Relaxed structures from a DFT study of interstitial Li at the prismatic stacking fault on (11-20) in GaN (P63mc)

They can include metastable forms and reference structures, such as a clean host or a free molecule. Learned potentials proposed many of the starting structures, and made any amorphous part.

A guest at one site (Ga120LiN120, charge +1), relaxed in r2SCAN:
241
Lattice="10.3685 0 0 0 11.0286 0 -2.5921 0 24.0629" pbc="T T T"
Ga -0.002 0.919 0.732
N 3.229 0.919 0.729
Ga 5.182 0.919 0.734
N 8.414 0.92 0.732
N 0.637 4.596 0.731
Ga 2.59 4.596 0.731
N 5.822 4.597 0.732
Ga 7.774 4.597 0.733
Ga -0.002 6.433 0.732
N 3.229 6.434 0.731
Ga 5.182 6.434 0.733
N 8.414 6.434 0.731
N 0.637 10.111 0.731
Ga 2.59 10.111 0.733
N 5.821 10.111 0.731
Ga 7.774 10.111 0.733
N 0.637 1.839 2.323
Ga 2.59 1.84 2.319
N 5.822 1.839 2.323
Ga 7.774 1.84 2.322
Ga -0.002 3.676 2.321
N 3.229 3.677 2.321
Ga 5.182 3.676 2.322
N 8.414 3.677 2.323
N 0.637 7.353 2.322
Ga 2.59 7.354 2.321
N 5.821 7.353 2.323
Ga 7.774 7.354 2.322
Ga -0.002 9.19 2.32
N 3.229 9.191 2.323
Ga 5.182 9.19 2.321
N 8.413 9.191 2.323
Ga -0.003 0.918 3.911
N 3.229 0.92 3.91
Ga 5.182 0.918 3.909
N 8.413 0.921 3.914
N 0.636 4.595 3.914
Ga 2.589 4.598 3.909
N 5.821 4.595 3.913
Ga 7.773 4.598 3.911
Ga -0.003 6.432 3.91
N 3.228 6.435 3.913
Ga 5.181 6.432 3.91
N 8.413 6.435 3.914
N 0.636 10.11 3.913
Ga 2.589 10.112 3.91
N 5.82 10.109 3.914
Ga 7.773 10.112 3.91
N 0.635 1.836 5.508
Ga 2.588 1.843 5.493
N 5.82 1.836 5.504
Ga 7.773 1.843 5.5
Ga -0.004 3.674 5.501
N 3.228 3.68 5.504
Ga 5.181 3.674 5.5
N 8.412 3.68 5.507
N 0.635 7.35 5.506
Ga 2.588 7.356 5.5
N 5.819 7.35 5.506
Ga 7.772 7.356 5.501
Ga -0.005 9.188 5.497
N 3.227 9.193 5.507
Ga 5.18 9.187 5.499
N 8.411 9.194 5.506
Ga -0.009 0.909 7.087
N 3.226 0.925 7.087
Ga 5.178 0.908 7.08
N 8.411 0.927 7.098
N 0.634 4.587 7.099
Ga 2.584 4.61 7.081
N 5.818 4.588 7.096
Ga 7.769 4.608 7.086
Ga -0.009 6.42 7.083
N 3.225 6.443 7.096
Ga 5.176 6.422 7.085
N 8.409 6.442 7.097
N 0.633 10.104 7.093
Ga 2.583 10.12 7.084
N 5.815 10.102 7.097
Ga 7.765 10.122 7.082
N 0.642 1.833 8.69
N 5.835 1.836 8.67
Ga 2.584 1.864 8.659
Ga 7.778 1.86 8.685
Ga -0.006 3.662 8.691
N 3.236 3.681 8.672
Ga 5.182 3.66 8.684
N 8.421 3.683 8.681
N 5.824 7.348 8.679
N 0.642 7.35 8.674
Ga 2.586 7.368 8.687
Ga 7.768 7.369 8.686
Ga -0.012 9.169 8.668
N 3.228 9.196 8.684
Ga 5.172 9.169 8.683
N 8.414 9.196 8.676
Ga -0.002 0.932 10.246
Ga 5.205 0.931 10.219
N 3.259 0.972 10.203
N 0.649 4.545 10.249
N 5.833 4.536 10.245
Ga 2.591 4.578 10.227
Ga 7.775 4.583 10.237
Ga 5.186 6.445 10.235
Ga -0.002 6.453 10.23
N 3.243 6.485 10.245
N 8.426 6.494 10.246
N 0.643 10.05 10.232
Ga 2.588 10.087 10.244
N 5.818 10.052 10.246
Ga 7.755 10.094 10.223
N 8.425 0.973 10.251
Ga 2.657 1.04 11.999
Ga -0.069 10.009 12.018
Ga 7.761 0.936 12.087
N 0.667 0.961 12.117
N 5.818 0.979 12.089
N 3.237 4.518 12.085
N 8.424 4.542 12.093
Ga -0.007 4.604 12.089
Ga 5.182 4.577 12.088
Ga 2.589 6.424 12.082
N 0.649 6.512 12.089
N 5.838 6.484 12.089
Ga 7.779 6.451 12.091
N 8.39 10.038 12.085
N 3.214 10.089 12.111
Ga 5.171 10.103 12.094
Ga -0.06 1.927 13.629
Ga 5.177 1.861 13.649
Ga 7.754 3.674 13.645
Ga 5.197 7.35 13.647
Ga 2.652 9.082 13.637
Ga 7.745 9.165 13.648
Li 1.384 11.027 13.639
N 3.216 1.828 13.664
N 8.391 1.838 13.656
N 0.637 3.708 13.658
Ga 2.582 3.667 13.653
N 5.814 3.684 13.661
N 3.25 7.295 13.658
Ga -0.007 7.377 13.651
N 8.418 7.353 13.662
N 0.653 9.228 13.654
N 5.802 9.193 13.659
N 0.647 0.91 15.209
N 5.798 0.93 15.247
N 8.406 4.589 15.242
N 5.817 6.44 15.249
N 0.63 6.454 15.245
N 3.199 10.109 15.229
N 8.375 10.098 15.247
Ga 7.749 0.912 15.253
Ga 2.649 0.956 15.335
Ga -0.016 4.62 15.255
N 3.222 4.581 15.251
Ga 5.175 4.606 15.256
Ga 2.579 6.41 15.265
Ga 7.767 6.423 15.255
Ga -0.072 10.087 15.312
Ga 5.167 10.12 15.253
Ga -0.004 1.837 16.829
N 8.412 1.831 16.827
N 0.632 3.676 16.827
N 5.823 3.685 16.838
Ga 7.775 3.677 16.841
N 3.22 7.353 16.833
Ga 5.174 7.353 16.843
N 8.404 7.35 16.837
Ga 2.58 9.188 16.843
N 5.801 9.195 16.835
N 3.243 1.86 16.881
Ga 5.2 1.851 16.859
Ga 2.584 3.692 16.856
Ga -0.014 7.346 16.853
N 0.625 9.185 16.851
Ga 7.75 9.181 16.854
N 0.632 0.92 18.418
N 5.823 0.919 18.435
Ga 7.775 0.917 18.436
N -1.957 4.593 18.428
Ga -0.006 4.592 18.436
N 3.227 4.603 18.436
Ga 5.181 4.6 18.439
N 0.633 6.43 18.431
Ga 2.586 6.438 18.44
N 5.816 6.438 18.429
Ga 7.769 6.43 18.437
N -1.962 10.107 18.428
Ga -0.011 10.11 18.449
N 3.221 10.111 18.426
Ga 5.175 10.113 18.439
Ga 2.584 0.917 18.46
N -1.956 1.838 20.018
Ga -0.004 1.84 20.024
N 3.229 1.841 20.03
Ga 5.183 1.841 20.031
N 0.637 3.675 20.019
Ga 2.589 3.679 20.031
N 5.82 3.678 20.021
Ga 7.773 3.676 20.026
N -1.959 7.352 20.02
Ga -0.006 7.351 20.029
N 3.226 7.356 20.022
Ga 5.18 7.355 20.028
N 0.634 9.189 20.024
Ga 2.587 9.191 20.029
N 5.817 9.192 20.02
Ga 7.769 9.189 20.029
N 0.636 0.919 21.608
Ga 2.589 0.92 21.623
N 5.821 0.92 21.614
Ga 7.774 0.919 21.616
N -1.956 4.596 21.611
Ga -0.003 4.596 21.616
N 3.229 4.598 21.614
Ga 5.182 4.597 21.618
N 0.636 6.433 21.612
Ga 2.589 6.434 21.618
N 5.82 6.435 21.612
Ga 7.773 6.433 21.617
N -1.956 10.11 21.612
Ga -0.004 10.11 21.62
N 3.228 10.112 21.612
Ga 5.181 10.111 21.618
N -1.955 1.839 23.202
Ga -0.003 1.839 23.204
N 3.23 1.84 23.206
Ga 5.183 1.84 23.208
N 0.637 3.676 23.202
Ga 2.59 3.677 23.208
N 5.822 3.677 23.204
Ga 7.774 3.676 23.206
N -1.955 7.353 23.203
Ga -0.003 7.353 23.206
N 3.229 7.354 23.204
Ga 5.182 7.354 23.207
N 0.637 9.19 23.204
Ga 2.59 9.191 23.207
N 5.821 9.191 23.203
Ga 7.774 9.19 23.206

A guest at one site (Ga120LiN120, charge +1), relaxed in r2SCAN:
241
Lattice="10.3685 0 0 0 11.0286 0 -2.5921 0 24.0629" pbc="T T T"
Ga 0.003 0.922 0.724
N 3.233 0.923 0.732
Ga 5.186 0.923 0.717
N 8.419 0.923 0.727
N 0.642 4.599 0.73
Ga 2.594 4.599 0.724
N 5.826 4.601 0.726
Ga 7.779 4.601 0.723
Ga 0.002 6.436 0.724
N 3.233 6.436 0.728
Ga 5.186 6.438 0.722
N 8.418 6.438 0.729
N 0.641 10.114 0.729
Ga 2.593 10.114 0.721
N 5.825 10.115 0.728
Ga 7.778 10.115 0.723
N 0.642 1.842 2.322
Ga 2.593 1.844 2.316
N 5.826 1.845 2.311
Ga 7.78 1.844 2.309
Ga 0.002 3.679 2.314
N 3.234 3.679 2.322
Ga 5.187 3.683 2.309
N 8.417 3.681 2.32
N 0.639 7.356 2.321
Ga 2.591 7.355 2.312
N 5.824 7.359 2.319
Ga 7.777 7.358 2.313
Ga -0.002 9.193 2.311
N 3.232 9.193 2.317
Ga 5.185 9.194 2.311
N 8.414 9.196 2.32
Ga 0.004 0.921 3.905
N 3.23 0.924 3.922
Ga 5.181 0.92 3.881
N 8.421 0.923 3.906
N 0.64 4.597 3.913
Ga 2.591 4.595 3.904
N 5.825 4.606 3.905
Ga 7.779 4.604 3.902
Ga -0.002 6.434 3.903
N 3.23 6.433 3.909
Ga 5.183 6.441 3.9
N 8.414 6.441 3.911
N 0.635 10.11 3.912
Ga 2.586 10.114 3.891
N 5.818 10.114 3.915
Ga 7.772 10.116 3.902
N 0.641 1.835 5.514
Ga 2.593 1.841 5.511
N 5.841 1.864 5.46
Ga 7.798 1.855 5.481
Ga 0.004 3.68 5.499
N 3.229 3.679 5.513
Ga 5.181 3.696 5.484
N 8.42 3.689 5.503
Ga 2.584 7.349 5.487
N 0.633 7.354 5.503
N 5.817 7.356 5.507
Ga 7.771 7.357 5.497
Ga -0.021 9.185 5.487
N 3.222 9.189 5.489
Ga 5.177 9.192 5.497
N 8.398 9.199 5.505
Ga 5.246 0.959 7.006
Ga 2.525 10.09 7.028
Ga -0.022 0.916 7.088
N 3.244 0.913 7.132
N 8.396 0.933 7.093
N 0.634 4.592 7.099
Ga 2.581 4.623 7.085
N 5.819 4.584 7.09
Ga 7.772 4.61 7.084
Ga -0.004 6.427 7.085
Ga 5.177 6.413 7.075
N 8.415 6.443 7.092
N 3.228 6.457 7.095
N 0.604 10.102 7.094
N 5.797 10.112 7.112
Ga 7.765 10.123 7.087
Li 3.981 0.002 8.701
N 0.62 1.841 8.685
N 5.813 1.832 8.676
Ga 2.537 1.93 8.711
Ga 7.774 1.865 8.691
Ga -0.017 3.678 8.695
N 3.234 3.712 8.683
Ga 5.179 3.671 8.687
N 8.411 3.688 8.679
N 5.847 7.299 8.683
N 0.647 7.357 8.678
Ga 2.591 7.38 8.689
Ga 7.795 7.353 8.694
Ga 5.25 9.086 8.703
Ga -0.026 9.168 8.692
N 3.251 9.232 8.686
N 8.399 9.197 8.682
N 3.264 0.964 10.223
N 0.653 4.545 10.248
Ga 0.008 6.455 10.25
N 5.811 10.093 10.23
Ga 7.769 10.106 10.247
Ga -0.011 0.939 10.254
Ga 5.255 1.043 10.341
N 8.416 0.982 10.252
N 5.835 4.522 10.256
Ga 2.591 4.607 10.251
Ga 7.78 4.581 10.253
Ga 5.186 6.428 10.258
N 3.246 6.516 10.251
N 8.435 6.488 10.252
N 0.619 10.042 10.256
Ga 2.529 10.012 10.322
Ga 2.595 0.936 12.095
Ga 7.802 0.935 12.122
N 0.654 0.977 12.089
N 5.856 0.975 12.137
N 3.247 4.549 12.091
N 8.431 4.54 12.096
Ga 0.004 4.587 12.103
Ga 5.189 4.582 12.114
Ga 7.784 6.449 12.105
N 0.655 6.497 12.094
Ga 2.595 6.457 12.111
N 5.841 6.489 12.096
Ga -0.016 10.098 12.118
N 3.24 10.054 12.109
Ga 5.185 10.09 12.097
N 8.416 10.056 12.094
Ga 2.591 3.666 13.65
N 3.239 1.836 13.651
N 8.432 1.84 13.671
Ga 0.007 1.864 13.656
Ga 5.182 1.868 13.682
N 0.649 3.687 13.66
N 5.834 3.684 13.669
Ga 7.779 3.663 13.656
Ga -0.003 7.373 13.655
N 3.239 7.354 13.666
Ga 5.183 7.372 13.654
N 8.422 7.352 13.662
N 0.643 9.199 13.665
Ga 2.585 9.173 13.672
N 5.825 9.199 13.657
Ga 7.769 9.173 13.658
N 0.639 0.931 15.243
N 3.231 4.59 15.241
N 8.416 4.592 15.245
N 0.638 6.445 15.243
N 5.823 6.447 15.244
N 3.23 10.108 15.247
N 8.412 10.105 15.243
Ga 2.588 0.913 15.253
N 5.824 0.929 15.253
Ga 7.775 0.911 15.261
Ga -0.002 4.611 15.255
Ga 5.182 4.614 15.26
Ga 2.588 6.424 15.257
Ga 7.774 6.425 15.256
Ga -0.006 10.126 15.259
Ga 5.18 10.124 15.256
Ga 0.002 1.846 16.84
N 3.233 1.84 16.831
Ga 5.186 1.846 16.847
N 8.418 1.84 16.837
N 0.641 3.683 16.834
Ga 2.593 3.678 16.839
N 5.825 3.683 16.836
Ga 7.779 3.678 16.841
Ga 0.001 7.359 16.84
N 3.232 7.354 16.834
Ga 5.185 7.36 16.841
N 8.417 7.354 16.834
N 0.64 9.197 16.835
Ga 2.593 9.191 16.843
N 5.824 9.197 16.834
Ga 7.777 9.191 16.841
N 0.642 0.924 18.427
Ga 2.594 0.922 18.429
N 5.826 0.924 18.43
Ga 7.779 0.922 18.432
N -1.95 4.599 18.428
Ga 0.002 4.601 18.43
N 3.234 4.599 18.426
Ga 5.187 4.602 18.431
N 0.641 6.439 18.427
Ga 2.594 6.436 18.43
N 5.826 6.439 18.427
Ga 7.779 6.436 18.43
N -1.951 10.113 18.427
Ga 0.002 10.116 18.431
N 3.234 10.113 18.428
Ga 5.187 10.115 18.43
N -1.949 1.842 20.019
Ga 0.003 1.843 20.02
N 3.234 1.843 20.016
Ga 5.187 1.844 20.021
N 0.642 3.68 20.018
Ga 2.595 3.68 20.018
N 5.827 3.681 20.018
Ga 7.78 3.68 20.02
N -1.95 7.357 20.018
Ga 0.003 7.357 20.019
N 3.234 7.357 20.018
Ga 5.187 7.357 20.019
N 0.642 9.195 20.018
Ga 2.595 9.194 20.02
N 5.827 9.195 20.018
Ga 7.779 9.194 20.019
N 0.642 0.923 21.61
Ga 2.595 0.923 21.606
N 5.827 0.923 21.61
Ga 7.78 0.923 21.609
N -1.949 4.6 21.61
Ga 0.003 4.6 21.608
N 3.235 4.6 21.608
Ga 5.188 4.601 21.608
N 0.642 6.437 21.609
Ga 2.595 6.437 21.608
N 5.827 6.438 21.609
Ga 7.78 6.437 21.608
N -1.95 10.114 21.61
Ga 0.003 10.114 21.608
N 3.235 10.115 21.609
Ga 5.188 10.115 21.608
N -1.95 1.843 23.202
Ga 0.003 1.843 23.198
N 3.235 1.844 23.197
Ga 5.188 1.843 23.196
N 0.642 3.68 23.201
Ga 2.595 3.681 23.195
N 5.827 3.68 23.2
Ga 7.78 3.68 23.198
N -1.95 7.357 23.201
Ga 0.003 7.357 23.197
N 3.234 7.358 23.2
Ga 5.187 7.357 23.197
N 0.642 9.194 23.199
Ga 2.595 9.194 23.196
N 5.826 9.195 23.2
Ga 7.779 9.194 23.197

A guest at one site (Ga120LiN120, charge +1), relaxed in r2SCAN:
241
Lattice="10.3685 0 0 0 11.0286 0 -2.5921 0 24.0629" pbc="T T T"
Ga -0.002 0.919 0.725
N 3.229 0.92 0.727
Ga 5.182 0.919 0.722
N 8.414 0.92 0.726
N 0.637 4.596 0.727
Ga 2.59 4.597 0.725
N 5.822 4.596 0.726
Ga 7.775 4.597 0.725
Ga -0.002 6.434 0.725
N 3.229 6.434 0.727
Ga 5.182 6.433 0.723
N 8.414 6.434 0.726
N 0.637 10.11 0.727
Ga 2.59 10.111 0.724
N 5.821 10.11 0.726
Ga 7.775 10.111 0.724
N 0.637 1.839 2.319
Ga 2.589 1.84 2.314
N 5.821 1.839 2.316
Ga 7.774 1.839 2.313
Ga -0.003 3.676 2.314
N 3.229 3.677 2.32
Ga 5.182 3.676 2.312
N 8.413 3.677 2.318
N 0.636 7.353 2.319
Ga 2.589 7.354 2.315
N 5.821 7.353 2.317
Ga 7.774 7.354 2.314
Ga -0.003 9.19 2.314
N 3.229 9.192 2.319
Ga 5.182 9.19 2.313
N 8.413 9.191 2.318
Ga -0.004 0.918 3.904
N 3.227 0.922 3.913
Ga 5.18 0.917 3.898
N 8.412 0.921 3.908
N 0.635 4.595 3.911
Ga 2.588 4.599 3.904
N 5.82 4.595 3.909
Ga 7.773 4.598 3.903
Ga -0.004 6.433 3.904
N 3.227 6.436 3.912
Ga 5.18 6.432 3.902
N 8.411 6.435 3.909
N 0.635 10.109 3.91
Ga 2.587 10.112 3.903
N 5.819 10.109 3.909
Ga 7.773 10.111 3.903
N 0.633 1.837 5.504
Ga 2.585 1.844 5.495
N 5.818 1.835 5.496
Ga 7.773 1.842 5.492
Ga -0.005 3.674 5.494
N 3.227 3.681 5.507
Ga 5.18 3.672 5.489
N 8.41 3.68 5.503
N 5.817 7.349 5.502
N 0.633 7.35 5.504
Ga 2.585 7.357 5.495
Ga 7.772 7.356 5.494
Ga -0.006 9.188 5.494
N 3.226 9.195 5.504
Ga 5.18 9.186 5.492
N 8.409 9.193 5.502
Ga -0.011 0.908 7.08
N 3.223 0.933 7.1
Ga 5.174 0.905 7.065
N 8.409 0.927 7.09
N 0.632 4.587 7.096
Ga 2.581 4.609 7.079
N 5.816 4.588 7.09
Ga 7.769 4.609 7.079
Ga -0.01 6.424 7.083
N 3.22 6.446 7.102
Ga 5.171 6.421 7.075
N 8.408 6.441 7.092
N 0.631 10.104 7.092
Ga 2.579 10.127 7.076
N 5.816 10.099 7.094
Ga 7.768 10.121 7.08
N 0.635 1.834 8.683
N 5.826 1.828 8.66
Ga 2.572 1.854 8.682
Ga 7.775 1.854 8.677
Ga -0.021 3.659 8.68
N 3.236 3.683 8.699
Ga 5.191 3.662 8.667
N 8.405 3.682 8.678
N 5.822 7.336 8.672
N 0.637 7.353 8.678
Ga 2.577 7.396 8.679
Ga 7.768 7.369 8.679
Ga -0.009 9.178 8.68
N 3.235 9.218 8.678
Ga 5.179 9.157 8.673
N 8.416 9.193 8.673
Ga 5.233 0.842 10.176
Ga -0.013 0.931 10.239
N 8.414 0.97 10.24
N 0.62 4.555 10.234
Ga 7.767 4.575 10.244
Ga 2.533 4.681 10.174
Ga 5.178 6.445 10.229
Ga -0.021 6.463 10.238
N 3.234 6.523 10.249
N 8.409 6.491 10.242
N 5.837 10.014 10.25
N 0.647 10.057 10.243
Ga 2.584 10.097 10.237
Ga 7.786 10.081 10.239
N 3.264 1.036 10.292
N 5.809 4.514 10.27
Li 3.917 2.757 11.167
N 3.264 4.479 12.041
Ga 7.767 0.94 12.088
N 0.62 0.96 12.099
N 5.809 1.002 12.062
N 8.414 4.546 12.093
Ga -0.013 4.585 12.093
Ga 2.584 6.447 12.095
N 0.647 6.487 12.089
N 5.837 6.531 12.083
Ga 7.786 6.463 12.093
N 3.234 10.021 12.083
Ga -0.021 10.081 12.095
Ga 5.179 10.099 12.103
N 8.409 10.053 12.09
Ga 2.533 0.835 12.158
Ga 5.233 4.674 12.157
N 3.236 1.833 13.633
N 8.405 1.834 13.654
Ga -0.021 1.857 13.653
Ga 5.191 1.854 13.665
N 0.635 3.682 13.65
Ga 2.572 3.662 13.651
N 5.826 3.688 13.672
Ga 7.775 3.662 13.655
N 3.235 7.327 13.655
Ga -0.008 7.366 13.652
Ga 5.179 7.388 13.659
N 8.416 7.352 13.659
Ga 2.577 9.148 13.654
N 0.637 9.191 13.655
N 5.822 9.209 13.661
Ga 7.768 9.176 13.653
N 0.632 0.929 15.236
N 5.816 0.928 15.243
N 3.223 4.583 15.232
N 8.409 4.589 15.243
N 0.632 6.44 15.24
N 5.816 6.445 15.238
Ga -0.01 10.12 15.25
N 3.22 10.099 15.23
N 8.408 10.103 15.24
Ga 2.581 0.907 15.253
Ga 7.769 0.907 15.254
Ga -0.011 4.607 15.252
Ga 5.174 4.611 15.267
Ga 2.58 6.417 15.257
Ga 7.768 6.424 15.253
Ga 5.171 10.123 15.257
Ga -0.005 1.841 16.838
N 3.227 1.835 16.825
Ga 5.18 1.844 16.843
N 8.41 1.836 16.83
N 0.634 3.679 16.829
Ga 2.585 3.672 16.838
N 5.818 3.68 16.836
Ga 7.773 3.674 16.841
N 3.226 7.349 16.828
Ga -0.006 7.356 16.839
Ga 5.18 7.358 16.841
N 8.41 7.351 16.83
N 0.633 9.194 16.828
Ga 2.585 9.187 16.837
N 5.818 9.196 16.831
Ga 7.772 9.189 16.839
N 0.635 0.921 18.422
Ga 2.588 0.917 18.428
N 5.82 0.921 18.424
Ga 7.773 0.918 18.43
N -1.956 4.595 18.424
Ga -0.004 4.598 18.429
N 3.227 4.594 18.42
Ga 5.18 4.599 18.434
N 0.635 6.435 18.423
Ga 2.588 6.433 18.429
N 5.82 6.436 18.423
Ga 7.773 6.433 18.43
N -1.957 10.109 18.423
Ga -0.004 10.111 18.428
N 3.227 10.109 18.42
Ga 5.18 10.112 18.431
N -1.955 1.839 20.014
Ga -0.003 1.84 20.019
N 3.229 1.839 20.012
Ga 5.182 1.84 20.02
N 0.637 3.677 20.014
Ga 2.589 3.676 20.018
N 5.821 3.677 20.016
Ga 7.774 3.676 20.02
N -1.956 7.353 20.015
Ga -0.003 7.354 20.019
N 3.229 7.353 20.013
Ga 5.182 7.354 20.02
N 0.637 9.191 20.014
Ga 2.589 9.19 20.018
N 5.821 9.192 20.015
Ga 7.774 9.191 20.019
N 0.637 0.92 21.606
Ga 2.59 0.919 21.607
N 5.822 0.92 21.606
Ga 7.775 0.919 21.609
N -1.955 4.596 21.607
Ga -0.002 4.597 21.608
N 3.229 4.596 21.605
Ga 5.182 4.597 21.61
N 0.637 6.434 21.606
Ga 2.59 6.434 21.608
N 5.822 6.434 21.606
Ga 7.775 6.434 21.609
N -1.955 10.11 21.606
Ga -0.002 10.111 21.608
N 3.229 10.11 21.605
Ga 5.182 10.111 21.609
N -1.955 1.839 23.198
Ga -0.002 1.839 23.198
N 3.23 1.839 23.196
Ga 5.183 1.839 23.198
N 0.638 3.677 23.198
Ga 2.59 3.676 23.197
N 5.822 3.677 23.198
Ga 7.775 3.676 23.198
N -1.955 7.353 23.198
Ga -0.002 7.354 23.198
N 3.23 7.353 23.197
Ga 5.183 7.354 23.198
N 0.638 9.191 23.198
Ga 2.59 9.191 23.197
N 5.822 9.191 23.198
Ga 7.775 9.191 23.198

A guest at one site (Ga120LiN120, charge +1), relaxed in r2SCAN:
241
Lattice="10.3685 0 0 0 11.0286 0 -2.5921 0 24.0629" pbc="T T T"
Ga 0.003 0.921 0.722
N 3.234 0.921 0.722
Ga 5.187 0.921 0.721
N 8.419 0.921 0.724
N 0.642 4.597 0.724
Ga 2.595 4.598 0.719
N 5.827 4.598 0.723
Ga 7.78 4.598 0.721
Ga 0.003 6.435 0.721
N 3.234 6.436 0.722
Ga 5.187 6.435 0.721
N 8.419 6.435 0.723
N 0.642 10.112 0.724
Ga 2.595 10.112 0.72
N 5.827 10.112 0.723
Ga 7.779 10.112 0.722
N 0.641 1.84 2.317
Ga 2.595 1.841 2.309
N 5.826 1.84 2.315
Ga 7.779 1.841 2.311
Ga 0.002 3.678 2.311
N 3.234 3.679 2.312
Ga 5.187 3.678 2.309
N 8.418 3.679 2.316
N 0.641 7.354 2.316
Ga 2.594 7.356 2.309
N 5.826 7.355 2.315
Ga 7.778 7.355 2.311
Ga 0.002 9.192 2.311
N 3.234 9.193 2.314
Ga 5.187 9.192 2.31
N 8.418 9.193 2.316
Ga 0 0.919 3.901
N 3.232 0.922 3.905
Ga 5.186 0.92 3.9
N 8.417 0.922 3.907
N 0.64 4.596 3.909
Ga 2.593 4.6 3.895
N 5.825 4.597 3.905
Ga 7.777 4.599 3.9
Ga 0 6.434 3.9
N 3.232 6.437 3.906
Ga 5.186 6.434 3.9
N 8.416 6.437 3.907
N 0.64 10.11 3.909
Ga 2.593 10.113 3.898
N 5.824 10.111 3.906
Ga 7.777 10.113 3.901
N 0.639 1.836 5.504
Ga 2.593 1.845 5.486
N 5.823 1.838 5.499
Ga 7.776 1.843 5.491
Ga -0.003 3.673 5.491
N 3.231 3.682 5.493
Ga 5.185 3.676 5.488
N 8.415 3.68 5.501
N 0.639 7.351 5.501
Ga 2.592 7.36 5.488
N 5.822 7.352 5.499
Ga 7.775 7.358 5.491
Ga -0.002 9.189 5.492
N 3.23 9.197 5.498
Ga 5.184 9.19 5.49
N 8.414 9.196 5.501
Ga -0.006 0.908 7.076
N 3.229 0.929 7.086
Ga 5.182 0.909 7.076
N 8.413 0.93 7.093
N 0.635 4.584 7.097
Ga 2.587 4.613 7.062
N 5.821 4.591 7.086
Ga 7.77 4.609 7.077
Ga -0.008 6.419 7.072
N 3.228 6.447 7.09
Ga 5.181 6.425 7.077
N 8.413 6.441 7.089
N 0.633 10.1 7.099
Ga 2.584 10.125 7.072
N 5.821 10.105 7.089
Ga 7.771 10.122 7.079
N 0.649 1.834 8.695
N 5.818 1.835 8.675
Ga 2.604 1.855 8.664
Ga 7.761 1.859 8.677
Ga -0.015 3.663 8.678
N 3.239 3.689 8.657
Ga 5.188 3.663 8.674
N 8.416 3.683 8.679
N 0.648 7.328 8.674
Ga 2.592 7.389 8.669
N 5.829 7.353 8.67
Ga 7.773 7.368 8.677
Ga -0.01 9.15 8.675
N 3.234 9.21 8.668
Ga 5.181 9.177 8.676
N 8.418 9.193 8.674
Ga -0.054 0.837 10.171
Ga 5.179 0.942 10.241
N 8.402 0.962 10.23
N 5.827 4.547 10.236
Ga 7.769 4.587 10.236
Ga 2.646 4.675 10.172
Ga -0.003 6.449 10.234
N 3.249 6.532 10.246
Ga 5.199 6.465 10.236
N 8.429 6.489 10.24
N 0.647 10.023 10.246
Ga 2.591 10.101 10.226
N 5.822 10.055 10.239
Ga 7.76 10.083 10.234
N 3.222 1.003 10.267
N 0.676 4.481 10.288
Li 1.33 2.76 11.164
N 0.677 1.038 12.037
Ga 7.769 0.932 12.09
N 5.827 0.972 12.089
N 3.222 4.515 12.058
Ga 5.179 4.577 12.085
N 8.402 4.557 12.095
Ga 2.591 6.447 12.1
N 0.647 6.525 12.079
N 5.822 6.493 12.087
Ga 7.76 6.465 12.091
N 3.25 10.015 12.079
Ga -0.003 10.099 12.092
Ga 5.199 10.082 12.09
N 8.429 10.059 12.086
Ga 2.646 0.844 12.153
Ga -0.054 4.683 12.155
N 8.417 1.836 13.647
Ga -0.015 1.855 13.648
N 0.649 3.685 13.63
Ga 7.761 3.66 13.649
Ga 5.181 7.37 13.65
Ga 7.773 9.179 13.649
N 3.239 1.83 13.669
Ga 5.188 1.855 13.652
Ga 2.604 3.664 13.662
N 5.818 3.684 13.651
N 3.235 7.337 13.657
Ga -0.01 7.397 13.65
N 8.418 7.355 13.651
N 0.648 9.219 13.651
Ga 2.592 9.158 13.656
N 5.829 9.194 13.656
N 0.636 0.935 15.229
N 5.822 0.928 15.239
Ga 7.771 0.91 15.249
Ga -0.006 4.61 15.25
N 3.229 4.589 15.239
N 8.414 4.588 15.233
N 0.633 6.447 15.227
N 5.821 6.443 15.237
Ga 7.771 6.426 15.246
N 3.229 10.101 15.235
Ga 5.181 10.122 15.249
N 8.413 10.106 15.237
Ga 2.587 0.906 15.264
Ga 5.182 4.61 15.25
Ga 2.584 6.423 15.254
Ga -0.007 10.129 15.253
Ga -0.002 1.846 16.834
N 3.232 1.837 16.833
Ga 5.186 1.843 16.837
N 8.415 1.838 16.825
N 0.64 3.683 16.822
Ga 2.593 3.673 16.84
N 5.823 3.681 16.826
Ga 7.776 3.676 16.835
Ga -0.002 7.359 16.834
N 3.231 7.35 16.827
Ga 5.185 7.357 16.835
N 8.415 7.352 16.825
N 0.639 9.197 16.825
Ga 2.593 9.188 16.837
N 5.823 9.195 16.827
Ga 7.775 9.19 16.835
N 0.64 0.923 18.416
Ga 2.593 0.918 18.43
N 5.825 0.922 18.421
Ga 7.778 0.92 18.426
N -1.952 4.597 18.419
Ga 0.001 4.6 18.425
N 3.233 4.596 18.42
Ga 5.186 4.599 18.426
N 0.64 6.437 18.417
Ga 2.593 6.434 18.427
N 5.825 6.437 18.42
Ga 7.777 6.434 18.425
N -1.952 10.111 18.419
Ga 0.001 10.113 18.426
N 3.233 10.11 18.42
Ga 5.186 10.113 18.426
N -1.95 1.84 20.011
Ga 0.002 1.841 20.014
N 3.234 1.84 20.013
Ga 5.187 1.841 20.017
N 0.642 3.679 20.009
Ga 2.595 3.677 20.016
N 5.826 3.679 20.011
Ga 7.779 3.678 20.015
N -1.95 7.354 20.01
Ga 0.002 7.356 20.014
N 3.234 7.354 20.011
Ga 5.187 7.355 20.016
N 0.642 9.193 20.01
Ga 2.595 9.191 20.016
N 5.826 9.193 20.012
Ga 7.779 9.192 20.016
N 0.642 0.921 21.602
Ga 2.595 0.92 21.606
N 5.827 0.921 21.604
Ga 7.78 0.921 21.605
N -1.95 4.598 21.603
Ga 0.003 4.598 21.603
N 3.235 4.598 21.603
Ga 5.188 4.598 21.605
N 0.642 6.436 21.602
Ga 2.595 6.435 21.605
N 5.827 6.435 21.603
Ga 7.78 6.435 21.605
N -1.95 10.112 21.603
Ga 0.003 10.112 21.604
N 3.235 10.112 21.603
Ga 5.188 10.112 21.605
N -1.95 1.84 23.195
Ga 0.003 1.841 23.193
N 3.235 1.841 23.195
Ga 5.188 1.841 23.195
N 0.643 3.678 23.193
Ga 2.596 3.678 23.194
N 5.827 3.678 23.195
Ga 7.78 3.678 23.195
N -1.95 7.355 23.195
Ga 0.003 7.355 23.193
N 3.235 7.355 23.194
Ga 5.188 7.355 23.195
N 0.643 9.193 23.194
Ga 2.596 9.192 23.195
N 5.827 9.193 23.195
Ga 7.78 9.192 23.195
